Relaxed point defects in In4Se3 (Pnnm)

Each is one defect in a periodic cell, named by the atoms that it adds and removes. Nearby atoms may have rearranged, and its site needn't be the most stable one. Unless it was free, the lattice is the bulk crystal's, which may come from another functional.

One In vacancy (In47Se36), relaxed in r2SCAN+rVV10:
83
Lattice="0 0 12.2961 12.3687 0 0 12.3687 15.3017 12.2961" pbc="T T T"
Se 10.443 1.146 2.05
In 7.505 1.161 2.052
In 1.758 0.511 4.11
Se 4.303 1.467 4.097
In 12.721 2.898 4.072
Se 7.895 3.506 4.089
In 10.379 4.42 4.101
Se 10.435 1.134 6.148
In 7.525 1.175 6.148
In 4.176 3.212 6.148
Se 14.084 4.177 6.148
In 6.486 4.781 6.148
Se 10.494 6.178 6.148
In 7.961 7.133 6.148
In 1.758 0.511 8.186
Se 4.303 1.467 8.199
In 12.721 2.898 8.225
Se 7.895 3.506 8.207
In 10.379 4.42 8.196
Se 16.646 6.514 8.2
Se 8.106 8.802 8.193
In 11.045 8.791 8.197
In 13.708 6.539 8.294
Se 10.443 1.146 10.246
In 7.505 1.161 10.244
In 4.166 3.232 10.239
Se 14.082 4.2 10.229
Se 10.517 6.185 10.246
In 7.99 7.139 10.247
In 18.225 10.479 10.245
Se 10.645 11.151 10.241
In 20.528 12.071 10.249
In 6.455 4.836 10.282
In 16.763 8.11 10.317
Se 14.245 9.098 10.258
In 1.747 0.561 12.296
Se 4.306 1.492 12.296
In 12.741 2.98 12.296
Se 7.893 3.513 12.296
In 10.374 4.439 12.296
Se 16.67 6.416 12.296
Se 8.13 8.801 12.296
In 11.091 8.76 12.296
In 14.358 10.845 12.296
Se 16.827 11.801 12.296
In 12.055 12.431 12.296
Se 20.419 13.825 12.296
In 22.955 14.79 12.296
In 6.455 4.836 14.31
Se 10.517 6.185 14.346
In 7.99 7.139 14.345
In 16.763 8.11 14.276
Se 14.245 9.098 14.334
In 18.225 10.479 14.347
In 20.528 12.071 14.343
Se 14.273 14.174 14.335
In 17.206 14.161 14.335
In 4.166 3.232 14.353
Se 14.082 4.2 14.364
Se 10.645 11.151 14.351
In 13.708 6.539 16.298
Se 16.646 6.514 16.392
Se 8.106 8.802 16.399
In 11.045 8.791 16.395
In 14.361 10.837 16.369
Se 16.828 11.803 16.383
In 12.073 12.44 16.391
Se 20.417 13.828 16.39
In 22.954 14.783 16.391
In 16.766 8.17 18.444
Se 14.234 9.121 18.444
In 18.23 10.526 18.444
Se 10.653 11.157 18.444
In 20.544 12.09 18.444
Se 14.302 14.142 18.444
In 17.255 14.189 18.444
In 14.361 10.837 20.519
Se 16.828 11.803 20.505
In 12.073 12.44 20.498
Se 20.417 13.828 20.498
In 22.954 14.783 20.497
Se 14.273 14.174 22.554
In 17.206 14.161 22.554
